Relaxed surfaces of ZnO4Mg3 (P-6m2)

Miller indices refer to the conventional cell with roughly a = 3.5 Å, c = 8.5 Å. A slab's termination, or an adsorbate's site, needn't be the most stable one. Unless it was free, the lattice is the bulk crystal's, which may come from another functional.

A (0001) slab (6 Mg, 8 O and 2 Zn atoms), relaxed in r2SCAN with the first 8 atoms held:
16
Lattice="3.4783 0 0 -1.7392 3.0123 0 0 0 29.1103" pbc="T T F"
Mg 0 0 11.386
O 0 2.008 11.386
O 0 0 13.473
Mg 0 2.008 13.499
Zn 0 0 15.612
O 0 2.008 15.612
Mg 0 2.008 17.724
O 0 0 17.75
O 0 2.008 7.146
Zn 0 0 7.177
O 0 0 9.302
Mg 0 2.008 9.271
Mg 0 0 19.845
O 0 2.008 19.831
Mg 0 2.008 21.903
O 0 0 21.959

A (11-20) slab (18 Mg, 24 O and 6 Zn atoms), relaxed in r2SCAN:
48
Lattice="6.0246 0 0 0 8.4515 0 0 0 23.0158" pbc="T T F"
O 2.062 0 7.096
O 2.022 4.226 7.136
O 0.01 2.115 7.196
Mg 1.967 2.116 7.209
O 0.01 6.336 7.196
Mg 1.967 6.335 7.209
Zn 0.116 0 7.305
Mg 0.067 4.226 7.256
Zn 2.995 0 8.854
O 5.003 0 8.926
O 3.006 2.143 8.893
Mg 5.007 2.105 8.898
Mg 3.01 4.226 8.876
O 5.014 4.226 8.908
O 3.006 6.308 8.893
Mg 5.007 6.346 8.898
O 1.997 0 10.614
Mg 1.994 2.113 10.629
O 6.01 2.139 10.649
O 1.998 4.226 10.624
Mg 1.994 6.339 10.629
O 6.01 6.313 10.649
Zn 6.013 0 10.666
Mg 6.013 4.226 10.653
Zn 3.001 0 12.349
O 5.009 0 12.402
O 2.997 2.139 12.366
Mg 5.007 2.113 12.387
Mg 3.001 4.226 12.363
O 5.01 4.226 12.392
O 2.997 6.313 12.366
Mg 5.007 6.339 12.387
O 1.99 0 14.09
Mg 1.995 2.105 14.118
O 6.018 2.143 14.123
O 2.001 4.226 14.108
Mg 6.022 4.226 14.14
Mg 1.995 6.346 14.118
O 6.018 6.308 14.123
Zn 6.007 0 14.162
Zn 3.129 0 15.71
O 3.022 2.115 15.82
Mg 4.979 2.116 15.807
Mg 3.079 4.226 15.76
O 3.022 6.336 15.82
Mg 4.979 6.335 15.807
O 5.074 0 15.92
O 5.035 4.226 15.879

A (10-10) slab (12 Mg, 16 O and 4 Zn atoms), relaxed in r2SCAN with the first 16 atoms held:
32
Lattice="3.4783 0 0 0 8.4515 0 0 0 24.361" pbc="T T F"
Zn 1.739 0 10.172
O 1.739 2.139 10.172
Mg 1.739 4.226 10.172
O 1.739 6.313 10.172
O 0 0 11.176
Mg 0 2.113 11.176
O 0 4.226 11.176
Mg 0 6.339 11.176
Zn 0 0 13.185
O 0 2.139 13.185
Mg 0 4.226 13.185
O 0 6.313 13.185
O 1.739 0 14.189
Mg 1.739 2.113 14.189
O 1.739 4.226 14.189
Mg 1.739 6.339 14.189
O 0 2.11 7.189
O 0 6.341 7.189
Zn 0 0 7.263
Mg 0 4.226 7.265
Mg 1.739 2.098 8.133
Mg 1.739 6.354 8.133
O 1.739 0 8.174
O 1.739 4.226 8.157
Zn 1.739 0 16.24
O 1.739 2.145 16.192
Mg 1.739 4.226 16.227
O 1.739 6.306 16.192
Mg 0 2.119 17.084
Mg 0 6.333 17.084
O 0 0 17.218
O 0 4.226 17.185

A (21-30) slab (27 Mg, 36 O and 9 Zn atoms), relaxed in r2SCAN with the first 24 atoms held:
72
Lattice="8.4515 0 0 0 9.2028 0 0 0 23.8079" pbc="T T F"
Zn 0 0.657 10.576
O 2.139 0.657 10.576
Mg 4.226 0.657 10.576
O 6.313 0.657 10.576
O 0 7.888 10.955
Mg 2.113 7.888 10.955
O 4.226 7.888 10.955
Mg 6.339 7.888 10.955
Zn 0 3.944 11.714
O 2.139 3.944 11.714
Mg 4.226 3.944 11.714
O 6.313 3.944 11.714
O 0 1.972 12.094
Mg 2.113 1.972 12.094
O 4.226 1.972 12.094
Mg 6.339 1.972 12.094
Zn 0 7.231 12.853
O 2.139 7.231 12.853
Mg 4.226 7.231 12.853
O 6.313 7.231 12.853
O 0 5.259 13.232
Mg 2.113 5.259 13.232
O 4.226 5.259 13.232
Mg 6.339 5.259 13.232
O 2.12 9.115 7.21
O 6.331 9.115 7.21
Zn 0 9.03 7.319
Mg 4.226 9.072 7.275
O 0 7.087 7.499
O 4.226 7.132 7.534
Mg 2.118 7.203 7.593
Mg 6.333 7.203 7.593
O 2.103 3.278 8.324
O 6.348 3.278 8.324
Zn 0 3.248 8.413
Mg 4.226 3.253 8.397
Mg 2.1 1.307 8.627
O 4.226 1.302 8.647
Mg 6.352 1.307 8.627
O 0 1.283 8.662
Mg 4.226 6.549 9.443
Zn 0 6.574 9.423
O 2.144 6.555 9.459
O 6.307 6.555 9.459
O 0 4.613 9.837
Mg 2.102 4.59 9.814
O 4.226 4.586 9.824
Mg 6.35 4.59 9.814
O 2.145 1.329 13.98
Mg 4.226 1.333 14
O 6.307 1.329 13.98
Zn 0 1.365 14.017
O 0 8.581 14.333
Mg 2.105 8.573 14.357
O 4.226 8.565 14.351
Mg 6.347 8.573 14.357
O 2.146 4.608 15.147
O 6.305 4.608 15.147
Zn 0 4.582 15.182
Mg 4.226 4.594 15.175
Mg 2.12 2.655 15.422
Mg 6.331 2.655 15.422
O 0 2.625 15.545
O 4.226 2.625 15.513
Zn 0 7.795 16.148
O 2.112 7.928 16.237
Mg 4.226 7.861 16.187
O 6.34 7.928 16.237
Mg 2.116 6.002 16.553
O 4.226 5.961 16.636
Mg 6.335 6.002 16.553
O 0 5.913 16.68
